Relaxed structures: Fm-3m NaCl(100) on P42/nmc HfO2(100)

6 cells of NaCl(100) on 5 of HfO2(100), with [01-3] along [02-1]; the film is strained by +1.5% and −2.2% in the plane and +0.4% along its normal. The learned potential PET-MAD placed the film on the substrate, for up to three pairs of terminations. DFT then relaxed up to 6 Å on each side of the interface, with the rest of the substrate held and the rest of the film rigid, and the same atoms of each slab alone.

The interface (42 Cl, 55 Hf, 42 Na and 110 O atoms), relaxed in r2SCAN+rVV10:
249
Lattice="-7.1284 5.1523 0 -3.5642 -10.3046 0 0 0 51.2" pbc="T T F"
O -8.911 -4.242 6.644
O -5.346 -4.242 6.644
O -1.782 -4.242 6.644
O -5.346 0.911 6.644
O -1.782 0.911 6.644
O -5.348 -6.962 6.71
O -8.912 -1.81 6.71
O -5.348 -1.81 6.71
O -1.783 -1.81 6.71
O -5.348 3.343 6.71
Hf -3.565 -8.258 6.984
Hf -7.129 -3.106 6.984
Hf -3.565 -3.106 6.984
Hf -7.129 2.046 6.984
Hf -3.565 2.046 6.984
Hf -8.91 -5.628 8.249
Hf -5.346 -5.628 8.249
Hf -8.91 -0.476 8.249
Hf -5.346 -0.476 8.249
Hf -1.782 -0.476 8.249
O -3.563 -9.611 8.496
O -7.129 -6.992 8.543
O -3.565 -6.992 8.543
O -7.127 -4.459 8.496
O -3.563 -4.459 8.496
O -7.129 -1.839 8.543
O -3.565 -1.839 8.543
O -7.127 0.693 8.496
O -3.563 0.693 8.496
O -7.129 3.313 8.543
O -8.912 -6.169 10.309
O -5.348 -6.169 10.309
O -8.912 -1.017 10.309
O -5.348 -1.017 10.309
O -1.784 -1.017 10.309
O -5.346 -8.737 10.466
Hf -3.562 -7.782 10.476
O -8.91 -3.585 10.466
O -5.346 -3.585 10.466
O -1.782 -3.585 10.466
Hf -7.126 -2.63 10.476
Hf -3.562 -2.63 10.476
O -5.346 1.568 10.466
Hf -7.126 2.523 10.476
Hf -3.562 2.522 10.476
O -3.564 -9.266 12.149
O -7.128 -6.69 12.149
O -3.564 -6.69 12.149
Hf -8.911 -5.152 12.149
Hf -5.346 -5.152 12.149
Hf -1.782 -5.152 12.149
O -7.128 -4.114 12.149
O -3.564 -4.114 12.149
O -7.128 -1.538 12.149
O -3.564 -1.538 12.149
Hf -5.346 0 12.149
Hf -1.782 0 12.149
O -7.128 1.038 12.149
O -3.564 1.038 12.149
O -7.128 3.614 12.149
O -5.346 -8.767 13.931
Hf -3.564 -7.729 13.931
O -8.911 -6.191 13.931
O -5.346 -6.191 13.931
O -8.911 -3.615 13.931
O -5.346 -3.615 13.931
O -1.782 -3.615 13.931
Hf -7.129 -2.576 13.931
Hf -3.564 -2.576 13.931
O -8.911 -1.038 13.931
O -5.346 -1.038 13.931
O -1.782 -1.038 13.931
O -5.346 1.538 13.931
Hf -7.128 2.576 13.931
Hf -3.564 2.576 13.931
O -3.564 -9.266 15.713
O -7.128 -6.69 15.713
O -3.564 -6.69 15.713
Hf -8.911 -5.152 15.713
Hf -5.346 -5.152 15.713
Hf -1.782 -5.152 15.713
O -7.128 -4.114 15.713
O -3.564 -4.114 15.713
O -7.128 -1.538 15.713
O -3.564 -1.538 15.713
Hf -5.346 0 15.713
Hf -1.782 0 15.713
O -7.128 1.038 15.713
O -3.564 1.038 15.713
O -7.128 3.614 15.713
O -5.346 -8.767 17.495
Hf -3.564 -7.729 17.495
O -8.911 -6.191 17.495
O -5.346 -6.191 17.495
O -8.911 -3.615 17.495
O -5.346 -3.615 17.495
O -1.782 -3.615 17.495
Hf -7.129 -2.576 17.495
Hf -3.564 -2.576 17.495
O -8.911 -1.038 17.495
O -5.346 -1.038 17.495
O -1.782 -1.038 17.495
O -5.346 1.538 17.495
Hf -7.128 2.576 17.495
Hf -3.564 2.576 17.495
O -3.564 -9.266 19.277
O -7.128 -6.69 19.277
O -3.564 -6.69 19.277
Hf -8.911 -5.152 19.277
Hf -5.346 -5.152 19.277
Hf -1.782 -5.152 19.277
O -7.128 -4.114 19.277
O -3.564 -4.114 19.277
O -7.128 -1.538 19.277
O -3.564 -1.538 19.277
Hf -5.346 0 19.277
Hf -1.782 0 19.277
O -7.128 1.038 19.277
O -3.564 1.038 19.277
O -7.128 3.614 19.277
O -5.348 -3.577 20.939
O -5.338 -8.756 21.025
Hf -3.564 -7.757 20.983
O -8.917 -3.597 21.005
O -1.786 -3.6 20.991
Hf -7.128 -2.636 20.978
Hf -3.57 -2.633 20.976
O -5.344 1.552 21.018
Hf -7.135 2.519 20.975
Hf -3.555 2.542 20.99
O -8.852 -6.175 21.09
O -5.35 -6.163 21.115
O -8.961 -1.02 21.092
O -5.358 -1.029 21.079
O -1.771 -1.034 21.076
O -7.18 -1.714 22.847
O -7.08 3.442 22.826
O -3.525 -9.487 22.927
O -7.093 -6.878 22.902
O -3.6 -6.893 22.889
O -7.077 -4.321 22.893
O -3.606 -4.321 22.896
O -3.557 -1.715 22.854
O -7.172 0.829 22.888
O -3.567 0.823 22.876
Hf -5.37 -0.298 23.021
Hf -1.768 -0.31 23.029
Hf -8.869 -5.482 23.069
Hf -8.955 -0.322 23.071
Hf -5.335 -5.507 23.166
Hf -7.149 2.222 24.447
Hf -3.518 -8.144 24.486
Hf -7.095 -2.92 24.467
Hf -3.59 -2.905 24.477
Hf -3.575 2.163 24.473
O -5.382 -1.568 24.614
O -1.718 -1.587 24.614
O -8.838 -4.102 24.72
O -1.83 -4.069 24.703
O -8.964 -1.601 24.687
O -5.36 1.067 24.664
O -1.794 1.054 24.691
O -5.351 3.549 24.685
O -5.319 -6.78 24.798
O -5.339 -4.061 24.774
Na -1.666 -0.358 26.514
Na -8.78 -0.241 26.518
Na -8.825 -5.592 26.574
Na -5.405 -0.188 26.567
Cl -3.533 -2.071 27.021
Na -5.222 -6.815 27.064
Cl -7.203 -2.401 27.102
Cl -7.192 2.126 27.081
Cl -3.754 2.074 27.138
Cl -3.457 -8.803 27.18
Cl -3.565 -5.361 28.174
Na -5.224 -3.484 28.371
Cl -7.03 -4.592 30.237
Na -9.831 -3.659 30.312
Cl -5.353 0.553 30.438
Na -8.051 1.451 30.38
Cl -5.376 -8.018 30.55
Na -4.464 3.109 30.539
Cl -7.115 4.041 30.479
Cl -3.667 -2.813 30.631
Na -2.677 -0.274 30.61
Na -4.3 -5.547 30.709
Cl -8.795 -1.18 30.723
Na -6.295 -1.927 30.768
Na -5.338 -8.014 33.37
Cl -4.447 -5.438 33.37
Na -7.12 -4.579 33.37
Cl -9.793 -3.721 33.37
Na -3.556 -2.862 33.37
Cl -6.229 -2.003 33.37
Na -8.902 -1.144 33.37
Cl -2.664 -0.286 33.37
Na -5.338 0.573 33.37
Cl -8.011 1.432 33.37
Cl -4.447 3.149 33.37
Na -7.12 4.008 33.37
Cl -5.338 -8.014 36.157
Na -4.447 -5.438 36.157
Cl -7.12 -4.579 36.157
Na -9.793 -3.721 36.157
Cl -3.556 -2.862 36.157
Na -6.229 -2.003 36.157
Cl -8.902 -1.144 36.157
Na -2.664 -0.286 36.157
Cl -5.338 0.573 36.157
Na -8.011 1.432 36.157
Na -4.447 3.149 36.157
Cl -7.12 4.008 36.157
Na -5.338 -8.014 38.943
Cl -4.447 -5.438 38.943
Na -7.12 -4.579 38.943
Cl -9.793 -3.721 38.943
Na -3.556 -2.862 38.943
Cl -6.229 -2.003 38.943
Na -8.902 -1.144 38.943
Cl -2.664 -0.286 38.943
Na -5.338 0.573 38.943
Cl -8.011 1.432 38.943
Cl -4.447 3.149 38.943
Na -7.12 4.008 38.943
Cl -5.335 -8.012 41.717
Na -4.434 -5.433 41.746
Cl -7.117 -4.578 41.717
Na -9.78 -3.716 41.746
Cl -3.553 -2.86 41.717
Na -6.216 -1.998 41.746
Cl -8.899 -1.143 41.717
Na -2.651 -0.281 41.746
Cl -5.335 0.575 41.717
Na -7.998 1.437 41.746
Na -4.434 3.154 41.746
Cl -7.117 4.01 41.717
Na -5.331 -8.014 44.459
Na -7.113 -4.579 44.459
Na -3.549 -2.862 44.459
Na -8.896 -1.144 44.459
Na -5.331 0.573 44.459
Na -7.113 4.008 44.459
Cl -4.442 -5.439 44.568
Cl -9.788 -3.721 44.568
Cl -6.224 -2.004 44.568
Cl -2.66 -0.287 44.568
Cl -8.006 1.431 44.568
Cl -4.442 3.148 44.568

The strained slab of Fm-3m NaCl(100) alone (42 Cl and 42 Na atoms), relaxed in r2SCAN+rVV10:
84
Lattice="-7.1284 5.1523 0 -3.5642 -10.3046 0 0 0 30.24" pbc="T T F"
Cl -4.455 -5.482 6.714
Cl -9.804 -3.767 6.709
Cl -6.244 -2.046 6.718
Cl -2.679 -0.33 6.714
Cl -8.022 1.388 6.714
Cl -4.457 3.105 6.714
Na -5.348 -8.06 6.82
Na -7.124 -4.625 6.822
Na -3.562 -2.903 6.826
Na -8.905 -1.192 6.818
Na -5.35 0.531 6.826
Na -7.125 3.963 6.821
Na -4.461 -5.484 9.523
Na -9.809 -3.766 9.522
Na -6.246 -2.046 9.524
Na -2.676 -0.332 9.525
Na -8.022 1.385 9.527
Na -4.452 3.108 9.521
Cl -5.351 -8.06 9.558
Cl -7.138 -4.628 9.558
Cl -3.572 -2.906 9.56
Cl -8.918 -1.191 9.557
Cl -5.353 0.531 9.56
Cl -7.134 3.962 9.558
Na -5.353 -8.056 12.333
Cl -4.462 -5.479 12.333
Na -7.135 -4.621 12.333
Cl -9.809 -3.762 12.333
Na -3.571 -2.903 12.333
Cl -6.244 -2.045 12.333
Na -8.918 -1.186 12.333
Cl -2.68 -0.327 12.333
Na -5.353 0.532 12.333
Cl -8.027 1.39 12.333
Cl -4.462 3.108 12.333
Na -7.136 3.966 12.333
Cl -5.353 -8.056 15.119
Na -4.462 -5.479 15.119
Cl -7.135 -4.621 15.119
Na -9.809 -3.762 15.119
Cl -3.571 -2.903 15.119
Na -6.244 -2.045 15.119
Cl -8.918 -1.186 15.119
Na -2.68 -0.327 15.119
Cl -5.353 0.532 15.119
Na -8.027 1.39 15.119
Na -4.462 3.108 15.119
Cl -7.136 3.966 15.119
Na -5.353 -8.056 17.906
Cl -4.462 -5.479 17.906
Na -7.135 -4.621 17.906
Cl -9.809 -3.762 17.906
Na -3.571 -2.903 17.906
Cl -6.244 -2.045 17.906
Na -8.918 -1.186 17.906
Cl -2.68 -0.327 17.906
Na -5.353 0.532 17.906
Cl -8.027 1.39 17.906
Cl -4.462 3.108 17.906
Na -7.136 3.966 17.906
Cl -5.351 -8.054 20.68
Na -4.449 -5.475 20.709
Cl -7.133 -4.619 20.68
Na -9.796 -3.757 20.709
Cl -3.569 -2.902 20.68
Na -6.232 -2.04 20.709
Cl -8.915 -1.184 20.68
Na -2.667 -0.322 20.709
Cl -5.351 0.533 20.68
Na -8.014 1.395 20.709
Na -4.449 3.113 20.709
Cl -7.133 3.968 20.68
Na -5.347 -8.056 23.422
Na -7.129 -4.621 23.422
Na -3.565 -2.903 23.422
Na -8.911 -1.186 23.422
Na -5.347 0.532 23.422
Na -7.129 3.966 23.422
Cl -4.457 -5.48 23.531
Cl -9.804 -3.763 23.531
Cl -6.239 -2.046 23.531
Cl -2.675 -0.328 23.531
Cl -8.022 1.389 23.531
Cl -4.457 3.107 23.531
